Relaxed surfaces of AcSCl (Pnma)

Miller indices refer to the conventional cell with roughly a = 7.8 Å, b = 4.5 Å, c = 9.2 Å. A slab's termination, or an adsorbate's site, needn't be the most stable one. Unless it was free, the lattice is the bulk crystal's, which may come from another functional.

A (011) slab (12 Ac, 12 Cl and 12 S atoms), relaxed in r2SCAN+rVV10 with the first 16 atoms held:
36
Lattice="7.6882 0 0 0 10.0691 0 0 0 27.6129" pbc="T T F"
Cl 7.55 1.847 11.362
Cl 3.982 6.881 11.362
Cl 3.706 3.188 12.075
Cl 0.138 8.222 12.075
S 5.009 0.071 13.096
S 6.523 5.105 13.096
Ac 2.076 0.256 13.194
Ac 1.768 5.29 13.194
Ac 5.92 2.557 14.419
Ac 5.612 7.592 14.419
S 1.165 2.742 14.517
S 2.679 7.777 14.517
Cl 3.982 4.66 15.537
Cl 7.55 9.694 15.537
Cl 3.706 0.966 16.251
Cl 0.138 6.001 16.251
Cl 0.518 0.362 8.005
Cl 3.326 5.397 8.005
S 5.049 2.359 8.79
S 6.483 7.393 8.79
Ac 2.239 2.49 9.203
Ac 1.605 7.525 9.203
Ac 5.782 4.879 10.162
Ac 5.75 9.914 10.162
S 1.011 4.92 10.357
S 2.833 9.955 10.357
S 6.677 2.927 17.256
S 4.855 7.962 17.256
Ac 1.906 2.968 17.451
Ac 1.938 8.003 17.451
Ac 6.083 0.323 18.41
Ac 5.449 5.357 18.41
S 1.205 0.454 18.823
S 2.639 5.489 18.823
Cl 4.362 2.451 19.608
Cl 7.17 7.485 19.608
